Relaxed structures: Pnnm CuSe2(001) on Pmn21 Cu3PSe4(110)

2 cells of CuSe2(001) on 1 of Cu3PSe4(110), with [010] along [001]; the film is strained by +2.6% and +1.1% in the plane and −1.9% along its normal. The learned potential PET-MAD placed the film on the substrate, for up to three pairs of terminations. DFT then relaxed up to 6 Å on each side of the interface, with the rest of the substrate held and the rest of the film rigid, and the same atoms of each slab alone.

The interface (44 Cu, 10 P and 68 Se atoms), relaxed in r2SCAN+rVV10:
122
Lattice="6.3565 0 0 0 10.12 0 0 0 50.4" pbc="T T F"
Se 2.451 2.02 6.843
Se 5.594 4.546 7.351
Cu 0.304 2.481 7.689
Cu 3.431 3.85 7.906
Se 2.476 8.785 7.971
Se 5.495 0.533 8.243
P 3.223 0.705 8.472
Cu 0.409 8.815 8.995
Se 2.247 5.24 9.327
P 6.345 5.101 9.365
Cu 3.088 7.408 9.759
Se 5.468 7.13 9.869
Cu 0.092 1.408 10.278
Se 2.476 1.42 10.514
Se 5.627 3.617 10.91
Cu 3.229 3.7 10.883
Se 2.4 7.93 11.937
Cu 0.023 8 11.913
Cu 3.27 0.001 12.273
Se 5.634 0.132 12.256
Cu 0.092 4.429 12.999
Se 2.456 4.43 13.132
P 3.2 6.547 13.527
Se 5.466 6.517 13.562
P 0.021 0.818 14.297
Se 2.288 0.848 14.262
Se 5.634 2.935 14.692
Cu 3.27 2.936 14.825
Se 2.456 7.233 15.568
Cu 0.092 7.365 15.551
Cu 3.18 9.517 15.932
Se 5.578 9.556 15.888
Cu 0.001 3.613 16.903
Se 2.4 3.575 16.947
Cu 3.27 5.765 17.284
Se 5.634 5.897 17.266
Cu 0.092 0.074 18.01
Se 2.456 0.075 18.143
P 3.2 2.192 18.538
Se 5.466 2.162 18.572
P 0.021 6.583 19.307
Se 2.288 6.613 19.273
Se 5.634 8.7 19.703
Cu 3.27 8.701 19.835
Se 2.456 2.878 20.579
Cu 0.092 3.009 20.562
Cu 3.18 5.162 20.942
Se 5.578 5.2 20.898
Cu 0.001 9.377 21.914
Se 2.4 9.339 21.958
Cu 3.27 1.41 22.294
Se 5.634 1.542 22.277
Cu 0.092 5.838 23.021
Se 2.456 5.84 23.154
P 3.2 7.956 23.549
Se 5.466 7.926 23.583
P 0.021 2.228 24.318
Se 2.288 2.257 24.284
Se 5.634 4.344 24.713
Cu 3.27 4.345 24.846
Se 2.456 8.642 25.59
Cu 0.092 8.774 25.572
Cu 3.199 0.789 25.939
Se 5.589 0.84 25.926
Cu 0.05 5.055 26.898
Se 2.441 5.089 26.916
Se 5.62 7.326 27.268
Cu 3.242 7.28 27.45
Cu 0.039 1.388 28.145
Se 2.442 1.482 28.12
P 3.24 3.599 28.419
Se 5.527 3.555 28.515
P 6.272 8.078 29.318
Se 2.21 8.314 29.332
Se 5.467 10.082 29.858
Cu 3.006 0.356 30.223
Se 2.584 4.213 30.42
Cu 0.198 4.259 30.583
Cu 3.069 6.518 30.586
Se 5.432 6.418 30.682
Se 2.303 1.22 32.329
Se 0.406 2.95 32.548
Cu 4.799 7.317 32.8
Se 0.723 8.282 32.803
Cu 4.464 2.151 32.856
Se 2.223 6.506 32.877
Cu 1.319 4.624 34.332
Cu 1.522 9.886 34.401
Se 5.369 0.576 34.495
Se 3.795 3.832 34.458
Se 5.348 5.616 34.492
Se 3.92 8.857 34.451
Cu 4.588 2.201 36.231
Se 2.148 1.259 36.255
Se 0.698 3.125 36.262
Se 2.137 6.328 36.317
Cu 4.605 7.248 36.268
Se 0.734 8.175 36.333
Se 5.323 0.588 38.113
Se 3.896 3.791 38.111
Cu 1.433 4.714 38.113
Se 5.323 5.648 38.113
Se 3.896 8.851 38.111
Cu 1.433 9.774 38.113
Se 2.136 1.258 39.944
Cu 4.607 2.192 39.941
Se 0.724 3.115 39.945
Se 2.136 6.318 39.944
Cu 4.607 7.252 39.941
Se 0.724 8.175 39.945
Se 5.396 0.53 41.679
Se 3.815 3.849 41.678
Se 5.396 5.59 41.679
Se 3.815 8.909 41.678
Cu 1.428 4.714 41.887
Cu 1.428 9.774 41.887
Cu 4.599 2.187 43.13
Cu 4.599 7.247 43.13
Se 2.239 1.345 43.598
Se 0.609 3.024 43.598
Se 2.239 6.405 43.598
Se 0.609 8.084 43.598

The strained slab of Pnnm CuSe2(001) alone (14 Cu and 28 Se atoms), relaxed in r2SCAN+rVV10:
42
Lattice="6.3565 0 0 0 10.12 0 0 0 24" pbc="T T F"
Se 2.239 1.331 6.488
Se 0.614 3.025 6.488
Se 2.239 6.391 6.488
Se 0.614 8.085 6.488
Cu 4.603 2.177 6.941
Cu 4.603 7.237 6.941
Cu 1.429 4.707 8.221
Cu 1.429 9.767 8.221
Se 5.385 0.52 8.419
Se 3.831 3.834 8.421
Se 5.385 5.58 8.419
Se 3.831 8.895 8.421
Se 2.14 1.243 10.147
Cu 4.61 2.177 10.145
Se 0.725 3.11 10.147
Se 2.14 6.303 10.147
Cu 4.61 7.237 10.145
Se 0.725 8.17 10.147
Se 5.325 0.576 11.998
Se 3.897 3.78 11.996
Cu 1.435 4.703 11.998
Se 5.325 5.636 11.998
Se 3.897 8.84 11.996
Cu 1.435 9.763 11.998
Se 2.138 1.246 13.829
Cu 4.608 2.181 13.826
Se 0.726 3.104 13.83
Se 2.138 6.306 13.829
Cu 4.608 7.241 13.826
Se 0.726 8.164 13.83
Se 5.397 0.518 15.564
Se 3.816 3.837 15.563
Se 5.397 5.578 15.564
Se 3.816 8.897 15.563
Cu 1.429 4.702 15.772
Cu 1.429 9.762 15.772
Cu 4.6 2.175 17.015
Cu 4.6 7.235 17.015
Se 2.24 1.333 17.483
Se 0.61 3.013 17.483
Se 2.24 6.393 17.483
Se 0.61 8.073 17.483
